Relaxed structures: Sr3Ga8

In Sr3Ga8, one Ga atom in 24 (site 2 of 4) was replaced by Si, Cd or Sn. All runs used one cell of 33 atoms, in which the atoms and the lattice relaxed.

Sr3Ga8 (C2/m), relaxed in r2SCAN:
{"group": "C2/m", "cell": {"a": 6.305, "b": 25.776, "c": 4.337, "beta": 133.25}, "sites": [["Ga", "4g", 0, 0.2493, 0], ["Ga", "4g", 0, 0.4513, 0], ["Ga", "4h", 0, 0.3066, 0.5], ["Ga", "4h", 0, 0.4045, 0.5], ["Sr", "2a", 0, 0, 0], ["Sr", "4h", 0, 0.1478, 0.5]]}

Sr3Ga8 (C2/m), relaxed in PBEsol:
{"group": "C2/m", "cell": {"a": 6.236, "b": 25.671, "c": 4.321, "beta": 133.74}, "sites": [["Ga", "4g", 0, 0.2492, 0], ["Ga", "4g", 0, 0.4513, 0], ["Ga", "4h", 0, 0.307, 0.5], ["Ga", "4h", 0, 0.4046, 0.5], ["Sr", "2a", 0, 0, 0], ["Sr", "4h", 0, 0.1479, 0.5]]}

Sr3Ga8 (C2/m), relaxed in HISS:
{"group": "C2/m", "cell": {"a": 6.305, "b": 25.857, "c": 4.338, "beta": 133.38}, "sites": [["Ga", "4g", 0, 0.2494, 0], ["Ga", "4g", 0, 0.4513, 0], ["Ga", "4h", 0, 0.307, 0.5], ["Ga", "4h", 0, 0.4047, 0.5], ["Sr", "2a", 0, 0, 0], ["Sr", "4h", 0, 0.148, 0.5]]}

Sr3Ga8 (C2/m), relaxed in HSE06:
{"group": "C2/m", "cell": {"a": 6.329, "b": 26.001, "c": 4.363, "beta": 133.43}, "sites": [["Ga", "4g", 0, 0.2492, 0], ["Ga", "4g", 0, 0.4514, 0], ["Ga", "4h", 0, 0.3071, 0.5], ["Ga", "4h", 0, 0.4048, 0.5], ["Sr", "2a", 0, 0, 0], ["Sr", "4h", 0, 0.1478, 0.5]]}

Si substituting for Ga (site 2 of 4) in Sr3Ga8 (C2/m), 1 in 24, relaxed in r2SCAN:
33
Lattice="4.3232 4.6115 0 8.6244 -4.5906 0 -2.1616 -2.3058 -12.8385" pbc="T T T"
Ga 4.309 -4.598 -11.61
Ga 0.002 -0.01 -11.582
Ga 4.314 0.017 -11.582
Ga 6.464 -4.593 -10.401
Ga 2.158 0.003 -10.378
Ga 6.476 0.01 -10.401
Sr -0.004 -2.302 -9.039
Sr 4.313 -2.284 -9.049
Sr 8.627 -2.299 -9.049
Ga 6.447 -4.596 -7.88
Ga 2.158 0.003 -7.858
Ga 6.493 0.012 -7.88
Ga 6.47 -2.292 -6.455
Ga 8.61 -4.589 -6.4
Ga 2.165 -2.307 -6.432
Ga 10.775 -2.276 -6.432
Ga 4.33 0.005 -6.4
Ga 8.632 0.014 -6.383
Ga 4.335 -2.294 -4.964
Ga 8.606 -2.289 -4.964
Ga 4.32 2.309 -4.977
Sr 2.158 0.003 -3.806
Sr 6.471 0.011 -3.773
Sr 10.793 0.017 -3.773
Ga 4.32 2.309 -2.464
Ga 4.326 -2.3 -2.445
Ga 8.614 -2.284 -2.445
Si 6.47 -2.292 -1.243
Ga 2.154 2.296 -1.242
Ga 6.485 2.323 -1.242
Sr 4.333 0.015 -0.007
Sr 8.632 0.014 -0.012
Sr 12.931 0.013 -0.007

Si substituting for Ga (site 2 of 4) in Sr3Ga8 (C2/m), 1 in 24, relaxed in PBEsol:
33
Lattice="4.305 4.526 0 8.5931 -4.5102 0 -2.1525 -2.263 -12.7866" pbc="T T T"
Ga 4.294 -4.515 -11.565
Ga 0.002 -0.011 -11.537
Ga 4.298 0.017 -11.537
Ga 6.44 -4.511 -10.362
Ga 6.453 0.006 -10.362
Ga 2.15 0.003 -10.339
Sr -0.003 -2.26 -9.003
Sr 8.594 -2.261 -9.013
Sr 4.299 -2.244 -9.013
Ga 6.424 -4.515 -7.86
Ga 6.469 0.01 -7.86
Ga 2.15 0.003 -7.837
Ga 8.577 -4.509 -6.372
Ga 2.158 -2.265 -6.408
Ga 6.446 -2.252 -6.432
Ga 10.734 -2.24 -6.409
Ga 4.315 0.004 -6.372
Ga 8.599 0.01 -6.353
Ga 4.319 -2.253 -4.933
Ga 8.574 -2.252 -4.933
Ga 4.302 2.266 -4.947
Sr 2.15 0.003 -3.792
Sr 6.448 0.008 -3.754
Sr 10.749 0.013 -3.754
Ga 4.302 2.266 -2.45
Ga 4.312 -2.263 -2.431
Ga 8.581 -2.242 -2.431
Si 6.446 -2.252 -1.235
Ga 2.145 2.242 -1.237
Ga 6.459 2.289 -1.237
Sr 4.323 0.012 -0.008
Sr 8.599 0.011 -0.015
Sr 12.875 0.009 -0.008

Si substituting for Ga (site 2 of 4) in Sr3Ga8 (C2/m), 1 in 24, relaxed in HSE06:
33
Lattice="4.3483 4.6146 0 8.682 -4.6007 0 -2.1742 -2.3073 -12.9355" pbc="T T T"
Ga 4.339 -4.605 -11.703
Ga 0.001 -0.01 -11.669
Ga 4.342 0.015 -11.669
Ga 6.506 -4.605 -10.488
Ga 2.172 0.002 -10.461
Ga 6.52 0.009 -10.488
Sr -0.002 -2.305 -9.108
Sr 4.343 -2.287 -9.118
Sr 8.682 -2.309 -9.118
Ga 6.489 -4.606 -7.951
Ga 6.537 0.01 -7.951
Ga 2.172 0.002 -7.926
Ga 2.182 -2.311 -6.479
Ga 6.513 -2.298 -6.505
Ga 10.844 -2.285 -6.479
Ga 8.665 -4.599 -6.449
Ga 4.36 0.003 -6.449
Ga 8.687 0.009 -6.429
Ga 4.366 -2.299 -4.991
Ga 8.66 -2.297 -4.991
Ga 4.346 2.31 -5.006
Sr 2.172 0.002 -3.839
Sr 6.512 0.006 -3.797
Sr 10.862 0.013 -3.797
Ga 4.359 -2.304 -2.455
Ga 8.666 -2.292 -2.455
Ga 4.346 2.31 -2.478
Ga 2.164 2.291 -1.252
Ga 6.527 2.328 -1.252
Si 6.513 -2.298 -1.249
Sr 4.368 0.013 -0.009
Sr 8.687 0.009 -0.015
Sr 13.006 0.005 -0.009

Cd substituting for Ga (site 2 of 4) in Sr3Ga8 (C2/m), 1 in 24, relaxed in r2SCAN:
33
Lattice="4.3914 4.5324 0 8.7744 -4.5241 0 -2.1957 -2.2662 -13.0157" pbc="T T T"
Sr 2.149 -2.294 -13.002
Sr 6.581 -2.261 -12.981
Sr -2.152 -2.235 -13.002
Ga 8.782 -4.499 -11.741
Ga 4.381 -0.023 -11.741
Ga 4.386 -4.527 -11.63
Ga 6.591 -4.499 -10.493
Ga 2.194 0.001 -10.541
Ga 6.572 -0.022 -10.493
Sr -0.001 -2.265 -9.183
Sr 4.384 -2.267 -9.134
Sr 8.779 -2.254 -9.134
Ga 6.605 -4.521 -7.964
Ga 2.194 0.001 -8
Ga 6.558 0 -7.964
Ga 2.165 -2.254 -6.538
Ga 6.581 -2.261 -6.504
Ga 0.023 -0.011 -6.498
Ga 4.366 0.013 -6.498
Ga 8.777 0.006 -6.52
Ga 2.224 2.257 -6.538
Ga 4.345 -2.269 -5.055
Ga 8.818 -2.253 -5.055
Ga 4.39 2.268 -5.022
Sr 2.194 0.001 -3.854
Sr 6.569 -0.023 -3.906
Sr 10.986 0.034 -3.906
Ga 4.288 -2.294 -2.538
Ga 8.875 -2.227 -2.538
Ga 4.39 2.268 -2.481
Cd 6.581 -2.261 -1.276
Ga 10.998 -2.192 -1.276
Ga 6.557 2.203 -1.276

Cd substituting for Ga (site 2 of 4) in Sr3Ga8 (C2/m), 1 in 24, relaxed in PBEsol:
33
Lattice="4.379 4.4408 0 8.7491 -4.4322 0 -2.1896 -2.2204 -12.9628" pbc="T T T"
Sr 2.134 -2.255 -12.949
Sr -2.137 -2.183 -12.949
Sr 6.563 -2.215 -12.926
Ga 8.758 -4.39 -11.691
Ga 4.367 -0.039 -11.691
Ga 4.373 -4.435 -11.587
Ga 6.574 -4.396 -10.45
Ga 2.188 0.001 -10.498
Ga 6.551 -0.034 -10.45
Sr -0.002 -2.219 -9.141
Sr 4.367 -2.224 -9.085
Sr 8.758 -2.206 -9.085
Ga 2.188 0.001 -7.978
Ga 6.587 -4.429 -7.939
Ga 6.538 -0.001 -7.939
Ga 2.157 -2.208 -6.512
Ga 6.563 -2.215 -6.48
Ga 0.026 -0.008 -6.47
Ga 4.35 0.011 -6.47
Ga 8.752 0.006 -6.496
Ga 2.219 2.21 -6.512
Ga 4.332 -2.226 -5.031
Ga 8.793 -2.204 -5.031
Ga 4.378 2.222 -4.994
Sr 6.543 -0.025 -3.902
Sr 10.961 0.037 -3.902
Sr 2.188 0.001 -3.841
Ga 4.281 -2.273 -2.526
Ga 8.844 -2.156 -2.526
Ga 4.378 2.222 -2.471
Cd 6.563 -2.215 -1.27
Ga 10.969 -2.122 -1.269
Ga 6.535 2.133 -1.269

Cd substituting for Ga (site 2 of 4) in Sr3Ga8 (C2/m), 1 in 24, relaxed in HSE06:
33
Lattice="4.4202 4.5285 0 8.8361 -4.5244 0 -2.2101 -2.2642 -13.137" pbc="T T T"
Sr 2.162 -2.297 -13.121
Sr 6.627 -2.261 -13.099
Sr -2.163 -2.23 -13.121
Ga 8.843 -4.492 -11.846
Ga 4.412 -0.031 -11.846
Ga 4.417 -4.526 -11.741
Ga 6.637 -4.491 -10.59
Ga 2.209 0.001 -10.641
Ga 6.617 -0.032 -10.59
Sr -0.001 -2.264 -9.265
Sr 4.413 -2.271 -9.212
Sr 8.842 -2.252 -9.212
Ga 2.209 0.001 -8.085
Ga 6.655 -4.518 -8.048
Ga 6.6 -0.005 -8.048
Ga 2.179 -2.255 -6.603
Ga 6.627 -2.261 -6.565
Ga 0.024 -0.009 -6.556
Ga 4.394 0.011 -6.556
Ga 8.838 0.003 -6.581
Ga 2.24 2.256 -6.603
Ga 4.371 -2.271 -5.094
Ga 8.884 -2.252 -5.094
Ga 4.42 2.265 -5.06
Sr 6.611 -0.03 -3.951
Sr 11.064 0.035 -3.951
Sr 2.209 0.001 -3.897
Ga 4.317 -2.3 -2.561
Ga 8.938 -2.223 -2.561
Ga 4.42 2.265 -2.502
Cd 6.627 -2.261 -1.287
Ga 11.073 -2.19 -1.29
Ga 6.602 2.196 -1.29

Sn substituting for Ga (site 2 of 4) in Sr3Ga8 (C2/m), 1 in 24, relaxed in r2SCAN:
33
Lattice="4.3616 4.6162 -0.0001 8.7111 -4.6046 0.0001 -2.1808 -2.3079 -12.9263" pbc="T T T"
Sr 2.149 -2.291 -12.914
Sr 6.534 -2.3 -12.895
Sr 2.208 2.295 -12.914
Ga 8.717 -4.596 -11.655
Ga 4.352 -0.003 -11.655
Ga 4.354 -4.608 -11.523
Ga 2.179 0.002 -10.451
Ga 6.559 -4.603 -10.431
Ga 6.509 0.002 -10.431
Sr -0.002 -2.306 -9.105
Sr 4.354 -2.288 -9.074
Sr 8.715 -2.312 -9.074
Ga 6.534 -4.61 -7.911
Ga 2.179 0.002 -7.926
Ga 6.534 0.01 -7.911
Ga 2.163 -2.299 -6.489
Ga 6.534 -2.3 -6.487
Ga 0.007 -0.016 -6.452
Ga 4.35 0.02 -6.452
Ga 8.715 0.008 -6.454
Ga 2.195 2.303 -6.489
Ga 4.349 -2.302 -5.044
Ga 8.719 -2.3 -5.044
Ga 4.36 2.31 -5.004
Sr 2.179 0.002 -3.851
Sr 6.517 0.006 -3.863
Sr 10.913 0.009 -3.863
Ga 4.229 -2.304 -2.54
Ga 8.84 -2.294 -2.54
Ga 4.36 2.311 -2.479
Sn 6.534 -2.301 -1.261
Ga 2.209 2.331 -1.246
Ga 6.51 2.287 -1.246

Sn substituting for Ga (site 2 of 4) in Sr3Ga8 (C2/m), 1 in 24, relaxed in PBEsol:
33
Lattice="4.3453 4.5304 0 8.6777 -4.5181 -0.0001 -2.1726 -2.2652 -12.8735" pbc="T T T"
Sr -2.143 -2.275 -12.861
Sr 2.139 -2.251 -12.861
Sr 6.509 -2.257 -12.842
Ga 0.008 0.009 -11.609
Ga 4.334 -0.004 -11.609
Ga 4.337 -4.521 -11.48
Ga 6.536 -4.515 -10.393
Ga 2.171 0.002 -10.41
Ga 6.483 0 -10.393
Sr -0.002 -2.263 -9.068
Sr 8.681 -2.267 -9.038
Sr 4.337 -2.247 -9.038
Ga 6.509 -4.523 -7.891
Ga 2.171 0.002 -7.904
Ga 6.51 0.009 -7.891
Ga 2.155 -2.257 -6.464
Ga 6.509 -2.257 -6.465
Ga 2.186 2.261 -6.464
Ga 0.007 -0.014 -6.424
Ga 4.334 0.018 -6.424
Ga 8.682 0.008 -6.427
Ga 4.334 -2.259 -5.013
Ga 8.684 -2.255 -5.012
Ga 4.343 2.267 -4.973
Sr 2.171 0.002 -3.834
Sr 6.493 0.005 -3.847
Sr 10.871 0.012 -3.847
Ga 4.214 -2.271 -2.525
Ga 8.805 -2.244 -2.525
Ga 4.343 2.267 -2.466
Sn 6.509 -2.257 -1.254
Ga 6.484 2.239 -1.236
Ga 2.202 2.296 -1.236

Sn substituting for Ga (site 2 of 4) in Sr3Ga8 (C2/m), 1 in 24, relaxed in HISS:
33
Lattice="4.3608 4.6072 -0.0002 8.7152 -4.6009 0.0002 -2.1804 -2.3031 -12.9513" pbc="T T T"
Sr 2.154 -2.284 -12.941
Sr 6.537 -2.299 -12.922
Sr 2.205 2.286 -12.941
Ga 8.72 -4.592 -11.676
Ga 4.354 -0.003 -11.676
Ga 4.356 -4.601 -11.555
Ga 6.561 -4.601 -10.46
Ga 2.179 0 -10.476
Ga 6.513 0 -10.46
Sr -0.001 -2.302 -9.116
Sr 4.356 -2.286 -9.087
Sr 8.718 -2.312 -9.087
Ga 6.537 -4.604 -7.937
Ga 2.179 0.002 -7.949
Ga 6.537 0.007 -7.937
Ga 2.166 -2.297 -6.497
Ga 6.537 -2.298 -6.494
Ga 0.006 -0.014 -6.468
Ga 4.353 0.015 -6.468
Ga 8.717 0.004 -6.469
Ga 2.193 2.301 -6.497
Ga 4.353 -2.302 -5.04
Ga 8.721 -2.298 -5.04
Ga 4.36 2.304 -5.006
Sr 2.179 0.002 -3.868
Sr 6.518 0.003 -3.872
Sr 10.917 0.006 -3.873
Ga 4.238 -2.294 -2.534
Ga 8.836 -2.297 -2.534
Ga 4.36 2.308 -2.481
Sn 6.537 -2.303 -1.262
Ga 2.205 2.322 -1.251
Ga 6.514 2.28 -1.252

Sn substituting for Ga (site 2 of 4) in Sr3Ga8 (C2/m), 1 in 24, relaxed in HSE06:
33
Lattice="4.3863 4.6204 0.0002 8.762 -4.6101 -0.0002 -2.1932 -2.3109 -13.0274" pbc="T T T"
Sr 2.166 -2.292 -13.016
Sr 6.573 -2.303 -12.998
Sr 2.217 2.296 -13.016
Ga 0.006 0.003 -11.747
Ga 4.377 -0.005 -11.746
Ga 4.379 -4.616 -11.623
Ga 6.597 -4.607 -10.52
Ga 2.191 0.003 -10.537
Ga 6.548 0.003 -10.52
Sr -0.002 -2.309 -9.176
Sr 4.38 -2.292 -9.148
Sr 8.765 -2.316 -9.147
Ga 6.571 -4.616 -7.985
Ga 2.191 0.001 -7.997
Ga 6.573 0.007 -7.985
Ga 2.177 -2.305 -6.539
Ga 6.572 -2.305 -6.538
Ga 0.006 -0.012 -6.502
Ga 4.377 0.017 -6.502
Ga 8.766 0.008 -6.503
Ga 2.206 2.306 -6.539
Ga 4.377 -2.305 -5.07
Ga 8.768 -2.3 -5.07
Ga 4.385 2.313 -5.033
Sr 2.192 0.001 -3.883
Sr 6.554 0.003 -3.888
Sr 10.977 0.01 -3.887
Ga 4.259 -2.311 -2.55
Ga 8.886 -2.305 -2.55
Ga 4.385 2.308 -2.495
Sn 6.572 -2.3 -1.268
Ga 2.219 2.338 -1.255
Ga 6.55 2.294 -1.255
